Relaxed structures from a DFT study of these cases:
- an O vacancy with added NH near the interface of amorphous Al2O3 on bixbyite In2O3(001)
- an O vacancy near the interface of amorphous Al2O3 on bixbyite In2O3(001)

They can include metastable forms and reference structures, such as a clean host or a free molecule. Learned potentials proposed many of the starting structures, and made any amorphous part.

A periodic cell (Al44HIn48NO137, charge +2), relaxed in r2SCAN:
231
Lattice="10.1571 0 0 0 10.1571 0 0 0 26.5713" pbc="T T T"
O 6.668 4.119 0.047
O 2.144 4.53 0.154
O 3.906 9.368 0.313
In 0.166 4.95 1.023
In 2.641 7.737 0.957
In 7.939 2.706 1.148
In 0.209 9.794 1.067
In 2.755 2.742 1.198
In 5.3 5.41 1.188
In 7.62 7.718 1.179
In 5.284 0.512 1.273
O 9.323 1.232 2.065
O 1.211 6.408 2.105
O 6.328 9.077 2.136
O 4.245 3.978 2.197
O 3.993 6.756 2.305
O 1.722 9.134 2.402
O 3.677 1.296 2.539
O 8.801 4.153 2.464
O 6.76 6.293 2.496
O 9.088 8.645 2.468
O 6.526 1.73 2.592
O 1.391 3.628 2.572
In 7.84 0.115 3.335
In 2.683 5.217 3.306
In 10.008 2.684 3.669
In 0.491 7.741 3.655
In 5.517 7.731 3.666
In 4.94 2.653 3.763
In 2.67 0.137 3.992
In 7.799 5.217 4.042
O 4.008 8.707 4.739
O 8.764 1.276 4.848
O 1.368 1.714 4.803
O 6.458 3.67 4.814
O 9.108 6.803 4.787
O 6.793 9.182 4.843
O 3.67 4.124 4.88
O 1.738 6.345 4.85
O 9.224 4.028 5.238
O 6.33 6.429 5.222
O 1.256 9.11 5.197
O 4.106 1.324 5.269
In 0.162 0.499 6.215
In 2.697 2.703 6.222
In 7.789 2.699 6.224
In 5.23 4.898 6.232
In 0.16 5.584 6.217
In 2.679 7.772 6.208
In 7.76 7.777 6.205
In 5.237 9.96 6.205
O 6.343 1.366 7.174
O 1.278 4.051 7.194
O 4.106 6.44 7.186
O 9.188 9.124 7.164
O 8.738 6.363 7.543
O 3.644 9.208 7.531
O 1.72 1.286 7.566
O 9.121 1.734 7.631
O 6.808 4.129 7.551
O 1.342 6.821 7.63
O 6.417 8.75 7.617
O 4.031 3.668 7.658
In 7.756 0.173 8.391
In 2.689 5.252 8.425
In 0.497 2.717 8.75
In 4.864 7.8 8.744
In 9.956 7.794 8.748
In 5.577 2.716 8.766
In 2.682 0.176 9.091
In 7.767 5.263 9.086
O 6.414 6.838 9.836
O 6.797 1.295 9.943
O 4.014 1.754 9.925
O 9.118 3.682 9.869
O 1.33 8.773 9.878
O 8.726 9.234 9.926
O 1.705 4.15 9.975
O 3.637 6.391 9.963
O 1.248 1.383 10.342
O 6.363 4.082 10.305
O 9.194 6.454 10.324
O 4.091 9.168 10.307
In 5.195 0.554 11.305
In 2.664 2.712 11.318
In 7.788 2.734 11.262
In 0.139 4.905 11.298
In 5.252 5.623 11.286
In 2.682 7.837 11.284
In 7.724 7.82 11.256
In 0.12 10.018 11.287
O 4.117 4.054 12.182
O 6.28 9.17 12.23
O 1.231 6.454 12.343
O 9.181 1.404 12.381
O 6.408 1.868 12.646
O 6.809 6.416 12.61
O 9.095 8.786 12.632
O 8.751 4.15 12.661
O 4.027 6.905 12.684
O 1.68 9.215 12.653
O 3.586 1.312 12.835
O 1.369 3.677 12.765
In 7.692 0.152 13.401
In 2.731 5.31 13.391
In 4.805 2.723 13.85
In 0.419 7.786 13.789
In 10.005 2.76 13.924
In 5.498 7.8 13.918
H 7.003 3.294 14.013
In 7.939 5.447 14.152
In 2.532 0.091 14.28
O 3.912 4.36 14.835
O 8.951 7.077 14.921
O 6.963 9.017 14.881
N 6.864 3.543 14.995
O 4.137 9.097 15.02
O 1.077 1.464 15.116
O 8.712 1.082 15.214
O 5.799 1.272 15.195
O 9.423 4.25 15.344
O 6.138 6.217 15.255
O 2.128 6.326 15.252
O 1.11 8.944 15.45
Al 7.294 1.913 15.84
Al 7.98 8.146 15.966
Al 4.745 0.202 16.099
Al 10.15 0.193 16.122
Al 5.998 4.743 16.163
O 3.354 1.258 16.312
Al 3.097 5.007 16.301
O 1.646 3.938 16.456
Al 1.712 7.379 16.663
Al 1.901 2.144 16.773
Al 0.095 4.825 16.785
O 9.122 9.093 16.955
O 4.656 4.109 17.142
O 7.444 4.878 17.342
O 0.178 6.548 17.261
O 7.024 7.647 17.351
O 5.629 9.987 17.544
O 0.607 1.125 17.561
O 7.34 2.078 17.584
O 3.022 6.262 17.604
O 1.433 8.588 17.999
Al 8.004 3.522 18.413
O 9.78 3.989 18.377
Al 7.442 6.307 18.366
Al 9.838 8.125 18.356
O 2.413 2.837 18.529
Al 5.856 8.422 18.502
Al 4.145 3.24 18.582
Al 6.521 0.863 18.736
O 4.169 8.221 18.972
O 5.948 6.517 19.249
Al 0.712 0.716 19.296
Al 3.757 6.421 19.305
Al 2.561 8.768 19.316
O 5.002 1.848 19.39
O 8.748 6.944 19.428
Al 1.077 3.59 19.484
O 6.82 9.422 19.59
O 9.727 9.512 19.646
O 6.909 3.952 19.712
O 4.187 4.594 19.702
O 2.414 0.298 19.782
O 7.692 1.458 20.056
O 2.157 7.258 20.125
O 0.252 2.184 20.223
O 1.796 4.721 20.647
Al 5.87 5.295 20.602
Al 8.213 9.864 20.671
Al 3.909 1.018 20.769
Al 6.471 2.574 20.907
O 4.35 6.348 21.202
Al 8.46 6.806 21.235
O 3.064 2.432 21.531
Al 3.591 4.226 21.481
Al 1.505 6.312 21.455
Al 9.272 2.288 21.643
O 5.528 1.209 21.727
O 5.406 3.93 21.777
O 7.183 5.739 21.755
O 7.861 8.399 21.802
O 3.703 9.484 21.765
O 9.948 6.145 21.961
O 9.122 0.552 22.058
O 7.752 3.008 22.084
Al 3.956 7.732 22.194
O 0.176 3.383 22.616
O 2.315 7.301 22.75
Al 1.872 2.794 22.914
O 1.455 0.924 22.965
Al 6.83 4.216 23.077
O 2.798 4.467 23.071
Al 2.906 10.132 23.193
Al 10.124 0.044 23.415
Al 9.867 4.965 23.386
Al 6.958 8.321 23.352
Al 5.702 1.164 23.465
O 5.211 7.809 23.496
O 0.052 8.527 23.946
O 6.892 10.028 24.004
O 4.091 0.872 24.129
O 6.144 2.717 24.137
O 8.307 4.694 24.136
O 5.918 5.342 24.235
O 0.842 5.797 24.502
O 7.865 7.314 24.457
Al 1.702 7.615 24.486
O 2.504 9.249 24.616
O 1.73 2.993 24.69
O 9.486 1.023 24.816
Al 2.447 4.777 24.922
Al 4.881 6.638 24.885
O 3.152 6.698 25.273
Al 7.904 0.369 25.399
Al 7.421 5.691 25.376
Al 9.387 7.745 25.396
Al 0.502 2.164 25.601
O 4.236 4.461 25.602
Al 3.235 0.377 25.74
Al 5.446 3.094 25.697
O 6.014 6.791 26.303
O 0.87 7.999 26.287
O 8.573 9.143 26.319
O 6.902 1.309 26.453
O 4.27 1.902 26.459
O 9.678 3.232 26.55
O 8.788 6.312 26.546
O 1.615 1.069 26.554

A periodic cell (Al44HIn48NO137, charge +1, net moment 1 μB), relaxed in r2SCAN:
231
Lattice="10.1571 0 0 0 10.1571 0 0 0 26.5713" pbc="T T T"
O 6.481 4.055 0.114
O 1.986 4.521 0.291
O 3.893 9.505 0.346
In 2.697 7.803 0.951
In 7.888 2.727 1.107
In 0.099 4.984 1.094
In 7.616 7.786 1.139
In 0.227 9.864 1.057
In 5.309 0.604 1.239
In 2.716 2.792 1.252
In 5.373 5.462 1.275
O 9.33 1.273 2.083
O 1.219 6.464 2.134
O 6.322 9.126 2.128
O 4.214 4.058 2.227
O 4.023 6.821 2.337
O 1.733 9.2 2.404
O 3.682 1.357 2.546
O 8.747 4.16 2.476
O 6.815 6.372 2.527
O 9.089 8.69 2.462
O 6.52 1.771 2.618
O 1.381 3.66 2.686
In 7.84 0.151 3.312
In 2.672 5.272 3.31
In 0.494 7.79 3.64
In 9.985 2.697 3.677
In 5.533 7.792 3.665
In 4.935 2.703 3.759
In 2.676 0.178 3.986
In 7.807 5.252 4.058
O 1.361 1.726 4.825
O 6.457 3.708 4.822
O 9.122 6.837 4.794
O 4.017 8.752 4.756
O 6.806 9.221 4.847
O 8.754 1.294 4.862
O 3.671 4.166 4.902
O 1.744 6.383 4.876
O 6.331 6.467 5.234
O 1.263 9.133 5.203
O 4.111 1.363 5.273
O 9.221 4.057 5.256
In 0.167 0.519 6.209
In 2.697 2.732 6.211
In 7.79 2.722 6.218
In 5.232 4.926 6.229
In 0.172 5.613 6.209
In 2.683 7.803 6.206
In 7.77 7.806 6.195
In 5.243 9.993 6.194
O 6.348 1.39 7.171
O 1.281 4.076 7.197
O 4.11 6.465 7.19
O 9.2 9.143 7.17
O 8.745 6.388 7.542
O 3.657 9.232 7.541
O 1.732 1.308 7.574
O 9.129 1.75 7.629
O 6.807 4.149 7.552
O 1.353 6.843 7.646
O 6.426 8.777 7.614
O 4.033 3.688 7.669
In 7.768 0.192 8.377
In 2.696 5.267 8.417
In 0.514 2.727 8.739
In 4.878 7.819 8.727
In 9.962 7.811 8.744
In 5.581 2.728 8.758
In 2.7 0.198 9.09
In 7.777 5.277 9.071
O 9.128 3.692 9.835
O 6.425 6.86 9.825
O 6.808 1.299 9.925
O 4.032 1.758 9.932
O 1.344 8.792 9.876
O 8.73 9.249 9.931
O 1.731 4.151 9.977
O 3.646 6.408 9.955
O 1.267 1.393 10.349
O 6.373 4.096 10.3
O 9.197 6.468 10.319
O 4.115 9.175 10.318
In 7.8 2.742 11.241
In 5.22 0.545 11.303
In 2.685 2.712 11.331
In 0.156 4.906 11.265
In 5.247 5.644 11.255
In 2.691 7.846 11.273
In 7.737 7.826 11.252
In 0.14 10.022 11.277
O 4.142 4.069 12.168
O 1.25 6.456 12.287
O 6.297 9.155 12.305
O 9.225 1.419 12.371
O 6.452 1.792 12.587
O 8.769 4.156 12.58
O 6.766 6.442 12.587
O 9.11 8.797 12.622
O 4.025 6.93 12.688
O 1.682 9.206 12.665
O 1.38 3.678 12.77
O 3.629 1.348 12.851
In 7.749 0.179 13.377
In 2.746 5.311 13.355
In 4.962 2.765 13.792
In 0.419 7.735 13.767
In 9.996 2.757 13.906
In 5.499 7.845 13.921
In 7.829 5.357 14.046
In 2.543 0.109 14.245
O 3.924 4.405 14.836
O 8.873 7.022 14.767
N 6.594 3.681 14.919
O 4.142 9.116 15.003
O 1.048 1.404 15.082
O 7.027 9.148 15.056
O 8.699 0.95 15.246
O 5.767 1.302 15.228
H 7.343 3.059 15.198
O 1.995 6.289 15.18
O 9.238 4.184 15.258
O 6.144 6.294 15.289
O 1.095 8.872 15.479
Al 7.981 7.969 15.956
Al 10.144 0.118 16.093
Al 4.657 0.206 16.141
Al 7.176 0.687 16.161
Al 5.843 4.798 16.212
Al 2.951 4.924 16.23
O 1.507 3.859 16.338
O 3.286 1.213 16.369
Al 1.54 7.327 16.621
Al 10.101 4.762 16.661
Al 1.823 2.091 16.755
O 9.069 9.046 16.934
O 10.138 6.488 17.135
O 4.498 4.141 17.194
O 7.31 4.852 17.34
O 5.943 10.026 17.331
O 7.085 7.556 17.407
O 0.603 1.004 17.548
O 2.731 6.142 17.54
O 7.37 1.875 17.561
O 1.354 8.388 18.119
O 9.618 3.855 18.183
Al 7.862 3.41 18.269
Al 7.493 6.219 18.45
Al 9.742 8.104 18.394
O 2.313 2.811 18.457
O 4.187 8.512 18.54
Al 4.053 3.175 18.604
Al 5.878 8.27 18.567
Al 6.489 0.837 18.809
Al 0.701 0.624 19.299
O 4.909 1.745 19.325
Al 0.87 3.534 19.28
Al 2.821 5.823 19.25
Al 2.674 8.698 19.27
O 6.08 6.591 19.409
O 8.824 6.892 19.468
O 6.745 9.402 19.615
O 9.643 9.488 19.634
O 6.854 3.873 19.658
O 2.379 0.214 19.822
O 3.998 4.536 19.761
O 1.41 5.025 19.994
O 7.676 1.411 20.115
O 0.22 2.137 20.149
O 2.473 7.238 20.302
Al 5.945 5.383 20.702
Al 8.173 9.818 20.709
Al 3.922 0.978 20.791
Al 6.529 2.578 20.958
Al 8.575 6.789 21.287
Al 9.259 2.229 21.582
O 3.151 2.479 21.564
Al 3.829 4.257 21.588
O 4.504 6.123 21.572
Al 1.646 6.202 21.647
O 5.545 1.225 21.726
O 7.38 5.627 21.732
O 5.534 3.893 21.795
O 7.844 8.355 21.816
O 3.776 9.478 21.783
O 9.172 0.503 22.039
O 10.064 6.181 22.043
O 7.789 2.938 22.139
Al 4.023 7.681 22.224
O 0.138 3.383 22.477
O 2.38 4.702 22.478
Al 1.811 2.848 22.772
O 1.507 0.971 22.935
O 2.392 7.381 22.852
Al 6.997 4.226 23.127
Al 2.957 10.146 23.203
Al 0.027 0.081 23.417
Al 9.998 4.952 23.409
Al 6.936 8.32 23.394
Al 5.743 1.199 23.477
O 5.214 7.804 23.577
O 0.123 8.578 23.963
O 6.926 10.054 23.988
O 4.124 0.932 24.122
O 6.186 2.742 24.169
O 8.477 4.682 24.192
O 6.166 5.413 24.167
O 7.965 7.395 24.456
O 1.665 3.213 24.552
O 0.898 5.885 24.56
Al 1.769 7.722 24.551
O 2.505 9.368 24.666
O 9.521 1.087 24.781
Al 4.86 6.388 24.878
O 4.106 4.595 25.191
Al 2.34 4.913 25.204
Al 7.516 5.81 25.28
Al 7.952 0.393 25.378
Al 9.462 7.8 25.408
O 3.151 6.821 25.466
Al 0.497 2.297 25.559
Al 5.272 3.3 25.562
Al 3.249 0.5 25.745
O 6.037 6.747 26.295
O 0.895 8.094 26.331
O 8.63 9.183 26.309
O 4.236 2.043 26.428
O 1.618 1.213 26.511
O 6.966 1.206 26.52
O 9.616 3.261 26.554
O 8.815 6.364 26.555
